Relaxed structures: Im-3m Cr(100) on Cm B4C(010)

13 cells of Cr(100) on 3 of B4C(010), with [013] along [102]; the film is strained by +4.3% and −1.8% in the plane and −1.4% along its normal. The learned potential PET-MAD placed the film on the substrate, for up to three pairs of terminations. DFT then relaxed up to 6 Å on each side of the interface, with the rest of the substrate held and the rest of the film rigid, and the same atoms of each slab alone.

The strained slab of Im-3m Cr(100) alone (Cr104), relaxed in r2SCAN+rVV10:
104
Lattice="5.8719 7.6664 0 -9.252 7.6664 0 0 0 24" pbc="T T F"
Cr -0.883 1.251 6.835
Cr 1.635 3.021 6.835
Cr -2.567 3.61 6.835
Cr -0.048 5.379 6.835
Cr -4.25 5.969 6.835
Cr 2.47 7.149 6.835
Cr -1.732 7.738 6.835
Cr -5.934 8.328 6.835
Cr 0.787 9.508 6.835
Cr -3.415 10.097 6.835
Cr -0.897 11.866 6.835
Cr -5.099 12.456 6.835
Cr -2.58 14.225 6.835
Cr -0.466 3.315 8.295
Cr -4.668 3.905 8.295
Cr 2.053 5.085 8.295
Cr -2.149 5.674 8.295
Cr -6.351 6.264 8.295
Cr 4.571 6.854 8.295
Cr 0.369 7.444 8.295
Cr -3.833 8.033 8.295
Cr -8.034 8.623 8.295
Cr 2.888 9.213 8.295
Cr -1.314 9.802 8.295
Cr -5.516 10.392 8.295
Cr -2.998 12.161 8.295
Cr -0.883 1.251 9.783
Cr 1.635 3.021 9.783
Cr -2.567 3.61 9.783
Cr -0.048 5.379 9.783
Cr -4.25 5.969 9.783
Cr 2.47 7.149 9.783
Cr -1.732 7.738 9.783
Cr -5.934 8.328 9.783
Cr 0.787 9.508 9.783
Cr -3.415 10.097 9.783
Cr -0.897 11.866 9.783
Cr -5.099 12.456 9.783
Cr -2.58 14.225 9.783
Cr -0.466 3.315 11.253
Cr -4.668 3.905 11.253
Cr 2.053 5.085 11.253
Cr -2.149 5.674 11.253
Cr -6.351 6.264 11.253
Cr 4.571 6.854 11.253
Cr 0.369 7.444 11.253
Cr -3.833 8.033 11.253
Cr -8.034 8.623 11.253
Cr 2.887 9.213 11.253
Cr -1.314 9.802 11.253
Cr -5.516 10.392 11.253
Cr -2.998 12.161 11.253
Cr -0.883 1.251 12.727
Cr 1.635 3.021 12.727
Cr -2.567 3.61 12.727
Cr -0.048 5.379 12.727
Cr -4.25 5.969 12.727
Cr 2.47 7.149 12.727
Cr -1.732 7.738 12.727
Cr -5.934 8.328 12.727
Cr 0.787 9.508 12.727
Cr -3.415 10.097 12.727
Cr -0.897 11.866 12.727
Cr -5.099 12.456 12.727
Cr -2.58 14.225 12.727
Cr -0.466 3.315 14.182
Cr -4.668 3.905 14.182
Cr 2.053 5.085 14.182
Cr -2.149 5.674 14.182
Cr -6.351 6.264 14.182
Cr 4.571 6.854 14.182
Cr 0.369 7.444 14.182
Cr -3.833 8.033 14.182
Cr -8.034 8.623 14.182
Cr 2.888 9.213 14.182
Cr -1.314 9.802 14.182
Cr -5.516 10.392 14.182
Cr -2.998 12.161 14.182
Cr -0.883 1.251 15.637
Cr 1.635 3.021 15.637
Cr -2.567 3.61 15.637
Cr -0.048 5.379 15.637
Cr -4.25 5.969 15.637
Cr 2.47 7.149 15.637
Cr -1.732 7.738 15.637
Cr -5.934 8.328 15.637
Cr 0.787 9.508 15.637
Cr -3.415 10.097 15.637
Cr -0.897 11.866 15.637
Cr -5.099 12.456 15.637
Cr -2.58 14.225 15.637
Cr -0.466 3.315 17.093
Cr -4.668 3.905 17.093
Cr 2.053 5.085 17.093
Cr -2.149 5.674 17.093
Cr -6.351 6.264 17.093
Cr 4.571 6.854 17.093
Cr 0.369 7.444 17.093
Cr -3.833 8.033 17.093
Cr -8.034 8.623 17.093
Cr 2.888 9.213 17.093
Cr -1.314 9.802 17.093
Cr -5.516 10.392 17.093
Cr -2.998 12.161 17.093
